Relaxed structures: P3121 Te(10-10) on C2/c GdNbO4(010)

4 cells of Te(10-10) on 4 of GdNbO4(010), with [2-423] along [101]; the film is strained by +3.8% and −1.9% in the plane and −0.2% along its normal. The learned potential PET-MAD placed the film on the substrate, for up to three pairs of terminations. DFT then relaxed up to 6 Å on each side of the interface, with the rest of the substrate held and the rest of the film rigid, and the same atoms of each slab alone.

The interface (Gd32Nb32O128Te72), relaxed in r2SCAN+rVV10:
264
Lattice="0.7955 10.6199 0 -9.7922 5.3099 0 0 0 60.48" pbc="T T F"
O -4.947 4.219 7.848
O 0.148 4.219 7.848
O -6.989 6.413 7.847
O -1.894 6.413 7.847
O -4.549 9.529 7.848
O 0.546 9.529 7.848
O -6.591 11.723 7.847
O -1.496 11.723 7.847
Gd -3.622 2.656 8.835
Gd -8.319 7.966 8.835
Gd -3.224 7.966 8.835
Gd -7.921 13.276 8.835
Nb -5.971 5.312 8.893
Nb -0.876 5.312 8.893
Nb -5.573 10.622 8.893
Nb -0.478 10.622 8.893
O -0.046 1.275 9.714
O -7.194 4.035 9.709
O -2.099 4.035 9.709
O -4.743 6.585 9.714
O 0.352 6.585 9.714
O -6.796 9.345 9.709
O -1.701 9.345 9.709
O -4.345 11.895 9.714
O -4.59 3.988 10.525
O -7.348 6.632 10.524
O -2.253 6.632 10.524
O -9.287 9.298 10.525
O -4.192 9.298 10.525
O -6.95 11.942 10.524
O -1.855 11.942 10.524
O -8.889 14.608 10.525
Nb -8.519 5.311 11.296
Nb -3.424 5.311 11.296
Nb -8.121 10.621 11.296
Nb -3.026 10.621 11.296
Gd -1.073 2.656 11.539
Gd -5.771 7.965 11.539
Gd -0.675 7.965 11.539
Gd -5.373 13.275 11.539
O 0.057 0.846 12.414
O -7.301 4.465 12.412
O -2.206 4.465 12.412
O -4.641 6.155 12.414
O 0.454 6.155 12.414
O -6.903 9.775 12.412
O -1.808 9.775 12.412
O -4.243 11.465 12.414
O -2.429 1.815 13.288
O -4.816 3.495 13.288
O -7.126 7.125 13.288
O -2.031 7.125 13.288
O -9.513 8.805 13.288
O -4.418 8.805 13.288
O -6.728 12.435 13.288
O -9.116 14.115 13.288
Gd -5.971 5.31 14.183
Gd -0.876 5.31 14.183
Gd -5.573 10.62 14.183
Gd -0.478 10.62 14.183
Nb -3.622 2.655 14.43
Nb -8.32 7.965 14.43
Nb -3.225 7.965 14.43
Nb -7.922 13.275 14.43
O -2.472 3.954 15.251
O -9.47 6.665 15.251
O -4.375 6.665 15.251
O -7.169 9.264 15.251
O -2.074 9.264 15.251
O -9.073 11.975 15.251
O -3.978 11.975 15.251
O -6.771 14.574 15.251
O -2.226 1.356 15.956
O -5.019 3.954 15.956
O 0.076 3.954 15.956
O -6.923 6.665 15.956
O -1.828 6.665 15.956
O -4.621 9.264 15.956
O 0.474 9.264 15.956
O -6.525 11.975 15.956
Nb -1.075 2.655 16.777
Nb -5.772 7.965 16.777
Nb -0.677 7.965 16.777
Nb -5.374 13.275 16.777
Gd -8.518 5.31 17.023
Gd -3.423 5.31 17.023
Gd -8.121 10.62 17.023
Gd -3.026 10.62 17.023
O 0.119 1.815 17.918
O -2.268 3.495 17.918
O -4.579 7.125 17.918
O 0.516 7.125 17.918
O -6.966 8.805 17.918
O -1.871 8.805 17.918
O -4.181 12.435 17.918
O -6.568 14.115 17.918
O -4.777 4.47 18.796
O 0.318 4.47 18.796
O -7.165 6.15 18.796
O -2.07 6.15 18.796
O -4.38 9.78 18.796
O 0.715 9.78 18.796
O -6.767 11.46 18.796
O -1.672 11.46 18.796
Gd -3.622 2.655 19.691
Gd -8.32 7.965 19.691
Gd -3.225 7.965 19.691
Gd -7.922 13.275 19.691
Nb -5.971 5.31 19.937
Nb -0.876 5.31 19.937
Nb -5.573 10.62 19.937
Nb -0.478 10.62 19.937
O -0.123 1.299 20.758
O -7.122 4.011 20.758
O -2.027 4.011 20.758
O -4.82 6.609 20.758
O 0.275 6.609 20.758
O -6.724 9.32 20.758
O -1.629 9.32 20.758
O -4.423 11.919 20.758
O -4.574 4.011 21.463
O -7.368 6.609 21.463
O -2.273 6.609 21.463
O -9.271 9.32 21.463
O -4.177 9.32 21.463
O -6.97 11.919 21.463
O -1.875 11.919 21.463
O -8.874 14.63 21.463
Nb -8.518 5.31 22.284
Nb -3.423 5.31 22.284
Nb -8.121 10.62 22.284
Nb -3.026 10.62 22.284
Gd -1.075 2.655 22.53
Gd -5.772 7.965 22.53
Gd -0.677 7.965 22.53
Gd -5.374 13.275 22.53
O -7.325 4.47 23.425
O -2.23 4.47 23.425
O -9.712 6.15 23.425
O -4.617 6.15 23.425
O -6.927 9.78 23.425
O -1.832 9.78 23.425
O -9.314 11.46 23.425
O -4.219 11.46 23.425
O -2.429 1.81 24.316
O -4.817 3.505 24.316
O -7.124 7.12 24.329
O -2.025 7.12 24.331
O -9.517 8.811 24.332
O -4.417 8.809 24.321
O -6.728 12.422 24.3
O -9.122 14.122 24.3
Gd -5.969 5.313 25.205
Gd -0.876 5.312 25.21
Gd -5.576 10.616 25.2
Gd -0.482 10.618 25.199
Nb -7.928 13.268 25.431
Nb -3.623 2.655 25.451
Nb -8.321 7.962 25.465
Nb -3.22 7.975 25.463
O -2.439 3.955 26.246
O -9.502 6.657 26.24
O -4.402 6.67 26.247
O -7.14 9.26 26.246
O -2.049 9.278 26.241
O -9.099 11.967 26.229
O -4.018 11.985 26.231
O -6.748 14.571 26.208
O -2.335 1.386 27.019
O -4.949 3.96 27.018
O -4.523 9.249 27.037
O 0.562 9.246 26.987
O -6.61 11.964 26.985
O 0.16 3.93 27.058
O -7.008 6.68 27.057
O -1.898 6.681 27.05
Nb -1.113 2.67 27.829
Nb -5.748 7.956 27.839
Nb -0.641 7.961 27.822
Nb -5.395 13.268 27.767
Gd -8.548 5.309 27.969
Gd -3.43 5.318 27.98
Gd -8.097 10.603 27.991
Gd -3.024 10.627 28.013
O -0.156 1.545 28.91
O -2.103 3.729 28.929
O -4.747 6.9 28.932
O 0.411 6.929 28.902
O -6.717 9.049 28.928
O -1.61 9.051 28.902
O -4.396 12.255 28.883
O -6.471 14.278 28.854
Te -8.708 8.067 31.305
Te -6.262 3.925 31.473
Te -1.238 6.502 31.49
Te -3.333 10.305 31.467
Te -5.894 11.144 32.234
Te -8.099 15.083 32.233
Te -1.464 3.107 32.395
Te -3.744 7.022 32.53
Te -6.893 8.717 33.323
Te -9.05 12.602 33.324
Te -1.456 11.2 33.398
Te -4.579 4.526 33.612
Te 0.131 4.335 35.214
Te -7.413 5.66 35.232
Te -2.124 8.284 35.244
Te -4.38 12.237 35.258
Te -0.211 0.955 36.216
Te -2.46 4.937 36.216
Te -4.709 8.919 36.216
Te -6.958 12.902 36.216
Te -3.351 2.466 37.286
Te -5.6 6.448 37.286
Te -0.306 9.103 37.286
Te -7.85 10.431 37.286
Te -6.27 3.612 39.097
Te -0.976 6.267 39.097
Te -8.519 7.595 39.097
Te -3.225 10.249 39.097
Te -1.336 2.946 40.074
Te -3.585 6.928 40.074
Te -5.834 10.911 40.074
Te -8.083 14.893 40.074
Te -4.476 4.457 41.145
Te -6.725 8.44 41.145
Te -1.431 11.095 41.145
Te -8.974 12.422 41.145
Te 0.148 4.276 42.956
Te -7.395 5.603 42.956
Te -2.101 8.258 42.956
Te -4.35 12.241 42.956
Te -0.211 0.955 43.933
Te -2.46 4.937 43.933
Te -4.709 8.919 43.933
Te -6.958 12.902 43.933
Te -3.351 2.466 45.003
Te -5.6 6.448 45.003
Te -0.306 9.103 45.003
Te -7.85 10.431 45.003
Te -6.27 3.612 46.814
Te -0.976 6.267 46.814
Te -8.519 7.595 46.814
Te -3.225 10.249 46.814
Te -1.336 2.946 47.791
Te -3.585 6.928 47.791
Te -5.834 10.911 47.791
Te -8.083 14.893 47.791
Te -4.441 4.418 48.82
Te -6.69 8.401 48.82
Te -1.396 11.056 48.82
Te -8.939 12.383 48.82
Te 0.233 4.072 50.696
Te -7.31 5.4 50.696
Te -2.017 8.055 50.696
Te -4.266 12.037 50.696
Te -0.076 0.691 51.816
Te -2.326 4.674 51.816
Te -4.575 8.656 51.816
Te -6.824 12.639 51.816
Te -3.278 2.232 52.711
Te -5.527 6.214 52.711
Te -0.234 8.869 52.711
Te -7.777 10.197 52.711

The strained slab of P3121 Te(10-10) alone (Te72), relaxed in r2SCAN+rVV10:
72
Lattice="0.7955 10.6199 0 -9.7922 5.3099 0 0 0 34.56" pbc="T T F"
Te -6.38 3.835 6.627
Te -1.086 6.491 6.628
Te -8.629 7.818 6.628
Te -3.334 10.473 6.627
Te -1.395 3.041 7.579
Te -3.645 7.023 7.578
Te -5.893 11.006 7.579
Te -8.142 14.988 7.578
Te -4.546 4.532 8.629
Te -6.795 8.516 8.63
Te -1.502 11.17 8.63
Te -9.044 12.497 8.63
Te 0.139 4.21 10.49
Te -7.404 5.537 10.49
Te -2.11 8.192 10.49
Te -4.359 12.174 10.49
Te -0.199 0.831 11.472
Te -2.449 4.813 11.472
Te -4.698 8.795 11.472
Te -6.947 12.778 11.472
Te -3.34 2.342 12.542
Te -5.589 6.324 12.542
Te -0.295 8.979 12.542
Te -7.838 10.307 12.542
Te -6.259 3.488 14.353
Te -0.965 6.143 14.353
Te -8.508 7.47 14.353
Te -3.214 10.125 14.353
Te -1.324 2.822 15.33
Te -3.573 6.804 15.33
Te -5.822 10.787 15.33
Te -8.072 14.769 15.33
Te -4.464 4.333 16.4
Te -6.713 8.315 16.4
Te -1.42 10.97 16.4
Te -8.963 12.298 16.4
Te 0.16 4.152 18.212
Te -7.383 5.479 18.212
Te -2.089 8.134 18.212
Te -4.339 12.117 18.212
Te -0.199 0.831 19.189
Te -2.449 4.813 19.189
Te -4.698 8.795 19.189
Te -6.947 12.778 19.189
Te -3.34 2.342 20.259
Te -5.589 6.324 20.259
Te -0.295 8.979 20.259
Te -7.838 10.307 20.259
Te -6.259 3.488 22.07
Te -0.965 6.143 22.07
Te -8.508 7.47 22.07
Te -3.214 10.125 22.07
Te -1.324 2.822 23.047
Te -3.573 6.804 23.047
Te -5.822 10.787 23.047
Te -8.072 14.769 23.047
Te -4.429 4.294 24.075
Te -6.678 8.277 24.075
Te -1.385 10.931 24.075
Te -8.928 12.259 24.075
Te 0.244 3.948 25.951
Te -7.299 5.276 25.951
Te -2.005 7.931 25.951
Te -4.254 11.913 25.951
Te -0.065 0.567 27.071
Te -2.314 4.55 27.071
Te -4.563 8.532 27.071
Te -6.812 12.515 27.071
Te -3.267 2.108 27.967
Te -5.516 6.09 27.967
Te -0.222 8.745 27.967
Te -7.765 10.073 27.967
